Relaxed structures: P-3m1 CaMg2N2(0001) on Fm-3m AgBr(111)

8 cells of CaMg2N2(0001) on 6 of AgBr(111), with [11-20] along [11-2]; the film is strained by −0.2% and −0.2% in the plane and +0.2% along its normal. The learned potential PET-MAD placed the film on the substrate, for up to three pairs of terminations. DFT then relaxed up to 6 Å on each side of the interface, with the rest of the substrate held and the rest of the film rigid, and the same atoms of each slab alone.

The interface (42 Ag, 42 Br, 24 Ca, 48 Mg and 48 N atoms), relaxed in r2SCAN+rVV10:
204
Lattice="-6.0879 -3.5149 0 6.0879 -10.5445 0 0 0 53.76" pbc="T T F"
Br 4.595 -9.081 6.972
Br 2.566 -5.567 6.972
Br 0.536 -2.052 6.972
Ag 2.17 -8.139 7.167
Ag 0.141 -4.624 7.167
Ag -1.889 -1.109 7.167
Br -0.022 -9.406 7.346
Br -2.051 -5.891 7.346
Br -4.08 -2.376 7.346
Ag 1.998 -10.58 8.872
Ag -0.031 -7.065 8.872
Ag -2.061 -3.55 8.872
Ag -2.002 -10.541 9.029
Ag -4.031 -7.027 9.029
Ag -6.061 -3.512 9.029
Br 4.061 -11.713 10.635
Br 2.031 -8.198 10.635
Br 0.002 -4.683 10.635
Br 0 -11.719 10.729
Br -2.03 -8.205 10.729
Br -4.059 -4.69 10.729
Ag 0 -9.373 12.344
Ag 4.059 -9.373 12.344
Ag -2.029 -5.858 12.344
Ag 2.029 -5.858 12.344
Ag -4.059 -2.343 12.344
Ag 0 -2.343 12.344
Br 2.029 -10.544 14.001
Br 0 -7.03 14.001
Br 4.059 -7.03 14.001
Br -2.029 -3.515 14.001
Br 2.029 -3.515 14.001
Br 0 0 14.001
Ag 0 -11.716 15.658
Ag -2.029 -8.201 15.658
Ag 2.029 -8.201 15.658
Ag -4.059 -4.686 15.658
Ag 0 -4.686 15.658
Ag -2.029 -1.172 15.658
Br 0 -9.373 17.315
Br 4.059 -9.373 17.315
Br -2.029 -5.858 17.315
Br 2.029 -5.858 17.315
Br -4.059 -2.343 17.315
Br 0 -2.343 17.315
Ag 2.029 -10.544 18.972
Ag 0 -7.03 18.972
Ag 4.059 -7.03 18.972
Ag -2.029 -3.515 18.972
Ag 2.029 -3.515 18.972
Ag 0 0 18.972
Br 0 -11.716 20.629
Br -2.029 -8.201 20.629
Br 2.029 -8.201 20.629
Br -4.059 -4.686 20.629
Br 0 -4.686 20.629
Br -2.029 -1.172 20.629
Ag 0 -9.373 22.286
Ag 4.059 -9.373 22.286
Ag -2.029 -5.858 22.286
Ag 2.029 -5.858 22.286
Ag -4.059 -2.343 22.286
Ag 0 -2.343 22.286
Br 2.069 -10.602 23.913
Br 4.033 -7.044 23.878
Br -0.012 -6.929 23.884
Br 1.997 -3.534 23.91
Br 0.049 -0.094 23.979
Br -1.958 -3.504 24.142
Ag -0.241 -11.883 25.54
Ag 4.061 -11.679 25.652
Ag -2.16 -7.435 25.745
Ag -3.843 -4.776 25.659
Ag 2.404 -8.107 25.757
Ag 0.195 -4.752 25.762
Br -0.017 -9.191 26.524
Br 1.793 -12.919 27.232
Br 2.414 -5.729 27.399
Br 4.076 -9.589 27.537
Br 0.541 -2.389 27.473
Br -1.614 -5.619 27.71
Ag -1.913 -2.031 28.443
Ag 0.605 -7.57 28.538
Ag 0.607 -10.626 28.562
Mg 1.735 -12.735 30.191
Mg -4.413 -5.611 30.22
Mg 1.772 -5.504 30.24
Mg -1.451 -10.843 30.338
Mg 4.836 -10.709 30.275
Mg -1.474 -7.319 30.299
Mg -1.271 -3.985 30.261
Mg 1.865 -9.086 30.386
N 0.723 -10.886 30.75
N -2.289 -2.068 30.726
N 0.698 -7.337 30.779
N -2.349 -9.092 31.03
N 0.704 -3.856 31
N -5.369 -3.828 30.984
N 3.779 -9.076 31.11
N -2.385 -5.6 31.055
Ca -0.285 -2.093 32.447
Ca -0.278 -12.632 32.517
Ca 2.79 -10.879 32.513
Ca -0.352 -9.065 32.511
Ca -3.39 -7.327 32.521
Ca -0.315 -5.57 32.512
Ca -3.364 -3.887 32.477
Ca 2.755 -7.298 32.57
N 1.729 -12.604 34.114
N 4.761 -10.864 34.12
N -1.312 -10.842 34.131
N 1.718 -9.098 34.105
N -1.305 -7.35 34.14
N -4.367 -5.588 34.15
N -1.321 -3.832 34.13
N 1.721 -5.596 34.158
Mg 0.713 -10.85 34.685
Mg -2.334 -9.087 34.701
Mg 3.758 -9.101 34.668
Mg 0.706 -7.343 34.705
Mg -2.334 -5.588 34.679
Mg -5.378 -3.839 34.674
Mg 0.703 -3.826 34.689
Mg -2.326 -2.086 34.683
Mg 1.725 -12.616 36.39
Mg -1.319 -10.858 36.39
Mg 4.769 -10.858 36.39
Mg 1.725 -9.101 36.39
Mg -1.319 -7.344 36.39
Mg -4.363 -5.586 36.39
Mg 1.725 -5.586 36.39
Mg -1.319 -3.829 36.39
N 0.71 -10.858 36.949
N -2.333 -9.101 36.949
N 3.755 -9.101 36.949
N 0.71 -7.344 36.949
N -2.333 -5.586 36.949
N -5.377 -3.829 36.949
N 0.711 -3.829 36.949
N -2.333 -2.071 36.949
Ca -0.304 -12.616 38.57
Ca 2.74 -10.858 38.57
Ca -0.304 -9.101 38.57
Ca -3.348 -7.344 38.57
Ca 2.74 -7.344 38.57
Ca -0.304 -5.586 38.57
Ca -3.348 -3.829 38.57
Ca -0.304 -2.071 38.57
N 1.725 -12.616 40.191
N -1.319 -10.858 40.191
N 4.769 -10.858 40.191
N 1.725 -9.101 40.191
N -1.319 -7.344 40.191
N -4.363 -5.586 40.191
N 1.725 -5.586 40.191
N -1.319 -3.829 40.191
Mg 0.71 -10.858 40.75
Mg -2.333 -9.101 40.75
Mg 3.755 -9.101 40.75
Mg 0.71 -7.344 40.75
Mg -2.333 -5.586 40.75
Mg -5.377 -3.829 40.75
Mg 0.711 -3.829 40.75
Mg -2.333 -2.071 40.75
Mg 1.725 -12.616 42.443
Mg -1.319 -10.859 42.443
Mg 4.769 -10.859 42.443
Mg 1.725 -9.101 42.443
Mg -1.319 -7.344 42.443
Mg -4.363 -5.586 42.443
Mg 1.725 -5.586 42.443
Mg -1.319 -3.829 42.443
N 0.71 -10.859 42.989
N -2.334 -9.102 42.989
N 3.754 -9.102 42.989
N 0.71 -7.344 42.989
N -2.334 -5.587 42.989
N -5.378 -3.83 42.989
N 0.71 -3.83 42.989
N -2.334 -2.072 42.989
Ca -0.3 -12.614 44.617
Ca 2.744 -10.857 44.617
Ca -0.3 -9.099 44.617
Ca -3.344 -7.342 44.617
Ca 2.744 -7.342 44.617
Ca -0.3 -5.584 44.617
Ca -3.344 -3.827 44.617
Ca -0.3 -2.069 44.617
N 1.725 -12.619 46.219
N -1.319 -10.862 46.219
N 4.769 -10.862 46.219
N 1.725 -9.104 46.219
N -1.319 -7.347 46.219
N -4.363 -5.59 46.219
N 1.725 -5.59 46.219
N -1.319 -3.832 46.219
Mg 0.709 -10.862 46.812
Mg -2.335 -9.104 46.812
Mg 3.753 -9.104 46.812
Mg 0.709 -7.347 46.812
Mg -2.335 -5.589 46.812
Mg -5.379 -3.832 46.812
Mg 0.709 -3.832 46.812
Mg -2.335 -2.075 46.812

The strained slab of P-3m1 CaMg2N2(0001) alone (24 Ca, 48 Mg and 48 N atoms), relaxed in r2SCAN+rVV10:
120
Lattice="-6.0879 -3.5149 0 6.0879 -10.5445 0 0 0 30.24" pbc="T T F"
Mg 1.727 -12.611 6.872
Mg -1.317 -10.854 6.872
Mg 4.771 -10.854 6.872
Mg 1.727 -9.096 6.873
Mg -1.316 -7.339 6.873
Mg -4.361 -5.581 6.872
Mg 1.727 -5.581 6.872
Mg -1.316 -3.824 6.872
N 0.713 -10.854 7.477
N -2.331 -9.096 7.478
N 3.757 -9.096 7.477
N 0.713 -7.339 7.478
N -2.331 -5.581 7.478
N -5.375 -3.824 7.477
N 0.713 -3.824 7.477
N -2.331 -2.067 7.477
Ca -0.301 -12.612 9.066
Ca 2.743 -10.855 9.066
Ca -0.301 -9.097 9.067
Ca -3.345 -7.34 9.066
Ca 2.743 -7.339 9.066
Ca -0.301 -5.582 9.067
Ca -3.345 -3.825 9.066
Ca -0.301 -2.067 9.067
N 1.727 -12.612 10.681
N -1.317 -10.854 10.681
N 4.771 -10.855 10.681
N 1.727 -9.097 10.681
N -1.317 -7.34 10.681
N -4.361 -5.582 10.681
N 1.727 -5.582 10.681
N -1.317 -3.825 10.681
Mg 0.713 -10.855 11.242
Mg -2.331 -9.097 11.242
Mg 3.757 -9.098 11.242
Mg 0.713 -7.34 11.242
Mg -2.331 -5.583 11.242
Mg -5.375 -3.825 11.242
Mg 0.713 -3.825 11.242
Mg -2.331 -2.068 11.242
Mg 1.727 -12.612 12.941
Mg -1.317 -10.855 12.941
Mg 4.771 -10.855 12.941
Mg 1.727 -9.097 12.941
Mg -1.317 -7.34 12.941
Mg -4.361 -5.582 12.941
Mg 1.727 -5.582 12.941
Mg -1.317 -3.825 12.941
N 0.713 -10.855 13.501
N -2.331 -9.097 13.501
N 3.757 -9.097 13.501
N 0.713 -7.34 13.501
N -2.331 -5.582 13.501
N -5.375 -3.825 13.501
N 0.713 -3.825 13.501
N -2.331 -2.068 13.501
Ca -0.302 -12.612 15.121
Ca 2.742 -10.855 15.121
Ca -0.302 -9.097 15.121
Ca -3.346 -7.34 15.121
Ca 2.742 -7.34 15.121
Ca -0.302 -5.582 15.121
Ca -3.346 -3.825 15.121
Ca -0.302 -2.068 15.121
N 1.727 -12.612 16.742
N -1.317 -10.855 16.742
N 4.771 -10.855 16.742
N 1.727 -9.097 16.742
N -1.317 -7.34 16.742
N -4.361 -5.582 16.742
N 1.727 -5.582 16.742
N -1.317 -3.825 16.742
Mg 0.713 -10.855 17.301
Mg -2.331 -9.097 17.301
Mg 3.757 -9.097 17.301
Mg 0.713 -7.34 17.301
Mg -2.331 -5.582 17.301
Mg -5.375 -3.825 17.301
Mg 0.713 -3.825 17.301
Mg -2.331 -2.068 17.301
Mg 1.727 -12.612 18.994
Mg -1.317 -10.855 18.994
Mg 4.771 -10.855 18.994
Mg 1.727 -9.098 18.994
Mg -1.317 -7.34 18.994
Mg -4.361 -5.583 18.994
Mg 1.727 -5.583 18.994
Mg -1.317 -3.825 18.994
N 0.712 -10.856 19.54
N -2.332 -9.098 19.54
N 3.756 -9.098 19.54
N 0.712 -7.341 19.54
N -2.332 -5.583 19.54
N -5.376 -3.826 19.54
N 0.712 -3.826 19.54
N -2.332 -2.068 19.54
Ca -0.298 -12.61 21.168
Ca 2.746 -10.853 21.168
Ca -0.298 -9.095 21.168
Ca -3.342 -7.338 21.168
Ca 2.746 -7.338 21.168
Ca -0.298 -5.581 21.168
Ca -3.342 -3.823 21.168
Ca -0.298 -2.066 21.168
N 1.727 -12.616 22.77
N -1.317 -10.858 22.77
N 4.771 -10.858 22.77
N 1.727 -9.101 22.77
N -1.317 -7.343 22.77
N -4.361 -5.586 22.77
N 1.727 -5.586 22.77
N -1.317 -3.828 22.77
Mg 0.711 -10.858 23.363
Mg -2.333 -9.101 23.363
Mg 3.755 -9.101 23.363
Mg 0.711 -7.343 23.363
Mg -2.333 -5.586 23.363
Mg -5.377 -3.828 23.363
Mg 0.711 -3.828 23.363
Mg -2.333 -2.071 23.363

The interface (42 Ag, 42 Br, 24 Ca, 48 Mg and 48 N atoms), relaxed in r2SCAN+rVV10:
204
Lattice="-6.0879 -3.5149 0 6.0879 -10.5445 0 0 0 56" pbc="T T F"
Br -0.252 -9.531 6.926
Br -2.281 -6.016 6.926
Br -4.311 -2.501 6.926
Ag 1.722 -10.733 8.388
Ag -0.307 -7.218 8.388
Ag -2.336 -3.704 8.388
Ag -1.946 -10.509 8.603
Ag -3.975 -6.994 8.603
Ag -6.005 -3.479 8.603
Br 2.109 -8.158 9.837
Br 0.08 -4.643 9.837
Br -1.95 -1.129 9.837
Br -0.004 -11.725 10.427
Br -2.033 -8.211 10.427
Br -4.063 -4.696 10.427
Ag 3.96 -9.434 11.809
Ag 0.112 -9.314 11.816
Ag 1.93 -5.919 11.809
Ag -1.917 -5.799 11.816
Ag -0.099 -2.405 11.809
Ag -3.947 -2.284 11.816
Br 2.029 -10.544 13.499
Br 0 -7.03 13.499
Br 4.059 -7.03 13.499
Br -2.029 -3.515 13.499
Br 2.029 -3.515 13.499
Br 0 0 13.499
Ag 0 -11.716 15.156
Ag -2.029 -8.201 15.156
Ag 2.029 -8.201 15.156
Ag -4.059 -4.686 15.156
Ag 0 -4.686 15.156
Ag -2.029 -1.172 15.156
Br 0 -9.373 16.813
Br 4.059 -9.373 16.813
Br -2.029 -5.858 16.813
Br 2.029 -5.858 16.813
Br -4.059 -2.343 16.813
Br 0 -2.343 16.813
Ag 2.029 -10.544 18.47
Ag 0 -7.03 18.47
Ag 4.059 -7.03 18.47
Ag -2.029 -3.515 18.47
Ag 2.029 -3.515 18.47
Ag 0 0 18.47
Br 0 -11.716 20.127
Br -2.029 -8.201 20.127
Br 2.029 -8.201 20.127
Br -4.059 -4.686 20.127
Br 0 -4.686 20.127
Br -2.029 -1.172 20.127
Ag 0 -9.373 21.784
Ag 4.059 -9.373 21.784
Ag -2.029 -5.858 21.784
Ag 2.029 -5.858 21.784
Ag -4.059 -2.343 21.784
Ag 0 -2.343 21.784
Br 2.029 -10.544 23.441
Br 0 -7.03 23.441
Br 4.059 -7.03 23.441
Br -2.029 -3.515 23.441
Br 2.029 -3.515 23.441
Br 0 0 23.441
Ag -0.051 -11.749 25.082
Ag -2.089 -8.228 25.085
Ag 2.08 -8.169 25.105
Ag -4.094 -4.704 25.063
Ag 0.051 -4.658 25.092
Ag -1.975 -1.143 25.089
Br 2.038 -12.881 26.584
Br -0.011 -9.376 26.585
Br -2.029 -5.852 26.595
Br 3.976 -9.451 26.996
Br 1.895 -5.89 27.037
Br 0.013 -2.334 27.044
Ag 1.982 -10.564 28.335
Ag -1.967 -3.451 28.319
Ag -1.977 -10.509 28.43
Ag -0.064 -7.083 28.363
Ag -3.891 -6.925 28.512
Ag -5.903 -3.452 28.536
Br 0.11 -11.611 29.852
Br -1.863 -8.179 29.911
Br -3.705 -4.492 29.914
Mg -0.612 -12.225 32.537
Mg -0.653 -8.713 32.541
Mg 2.408 -10.492 32.558
Mg -3.664 -6.955 32.581
Mg 2.419 -6.964 32.561
Mg -0.636 -5.205 32.584
Mg -3.673 -3.462 32.555
Mg -0.626 -1.7 32.58
N 1.411 -12.244 33.24
N -1.649 -10.478 33.216
N 4.446 -10.477 33.16
N 1.393 -8.723 33.16
N -4.697 -5.216 33.249
N 1.401 -5.206 33.171
N -1.641 -3.449 33.204
N -1.645 -6.949 33.26
Ca 0.38 -10.486 34.754
Ca -2.65 -8.722 34.77
Ca 3.438 -8.72 34.753
Ca 0.375 -6.971 34.763
Ca -2.662 -5.208 34.778
Ca -5.693 -3.445 34.759
Ca 0.385 -3.444 34.778
Ca -2.668 -1.701 34.764
N -0.632 -12.239 36.398
N 2.416 -10.479 36.396
N -0.629 -8.723 36.4
N -3.676 -6.968 36.407
N 2.413 -6.967 36.397
N -0.628 -5.207 36.406
N -3.673 -3.45 36.407
N -0.632 -1.695 36.404
Mg 1.398 -12.236 36.946
Mg -1.644 -10.482 36.947
Mg 4.443 -10.482 36.947
Mg 1.401 -8.725 36.946
Mg -1.644 -6.966 36.949
Mg -4.691 -5.207 36.95
Mg 1.399 -5.211 36.951
Mg -1.645 -3.45 36.954
Mg -0.63 -12.239 38.656
Mg 2.414 -10.482 38.656
Mg -0.63 -8.724 38.656
Mg -3.674 -6.967 38.656
Mg 2.414 -6.967 38.656
Mg -0.63 -5.209 38.656
Mg -3.674 -3.452 38.656
Mg -0.63 -1.695 38.656
N 1.399 -12.239 39.216
N -1.645 -10.482 39.216
N 4.443 -10.482 39.216
N 1.399 -8.724 39.216
N -1.645 -6.967 39.216
N -4.689 -5.209 39.216
N 1.399 -5.209 39.216
N -1.645 -3.452 39.216
Ca 0.385 -10.482 40.836
Ca -2.659 -8.724 40.836
Ca 3.429 -8.724 40.836
Ca 0.385 -6.967 40.836
Ca -2.659 -5.209 40.836
Ca -5.703 -3.452 40.836
Ca 0.385 -3.452 40.836
Ca -2.659 -1.695 40.836
N -0.63 -12.239 42.457
N 2.414 -10.482 42.457
N -0.63 -8.724 42.457
N -3.674 -6.967 42.457
N 2.414 -6.967 42.457
N -0.63 -5.209 42.457
N -3.674 -3.452 42.457
N -0.63 -1.695 42.457
Mg 1.399 -12.239 43.017
Mg -1.645 -10.482 43.017
Mg 4.443 -10.482 43.017
Mg 1.399 -8.724 43.017
Mg -1.645 -6.967 43.017
Mg -4.689 -5.209 43.017
Mg 1.399 -5.209 43.017
Mg -1.645 -3.452 43.017
Mg -0.63 -12.239 44.709
Mg 2.413 -10.482 44.709
Mg -0.63 -8.725 44.709
Mg -3.674 -6.967 44.709
Mg 2.413 -6.967 44.709
Mg -0.63 -5.21 44.709
Mg -3.674 -3.452 44.709
Mg -0.631 -1.695 44.709
N 1.399 -12.24 45.255
N -1.645 -10.482 45.255
N 4.443 -10.482 45.255
N 1.399 -8.725 45.255
N -1.645 -6.968 45.255
N -4.689 -5.21 45.255
N 1.399 -5.21 45.255
N -1.645 -3.453 45.255
Ca 0.389 -10.48 46.883
Ca -2.655 -8.722 46.883
Ca 3.433 -8.722 46.883
Ca 0.389 -6.965 46.883
Ca -2.655 -5.208 46.883
Ca -5.699 -3.45 46.883
Ca 0.389 -3.45 46.883
Ca -2.655 -1.693 46.883
N -0.63 -12.242 48.486
N 2.414 -10.485 48.486
N -0.63 -8.728 48.486
N -3.674 -6.97 48.486
N 2.414 -6.97 48.486
N -0.63 -5.213 48.486
N -3.674 -3.455 48.486
N -0.63 -1.698 48.486
Mg 1.398 -12.242 49.079
Mg -1.646 -10.485 49.079
Mg 4.442 -10.485 49.079
Mg 1.398 -8.727 49.079
Mg -1.646 -6.97 49.079
Mg -4.69 -5.213 49.079
Mg 1.398 -5.213 49.079
Mg -1.646 -3.455 49.079
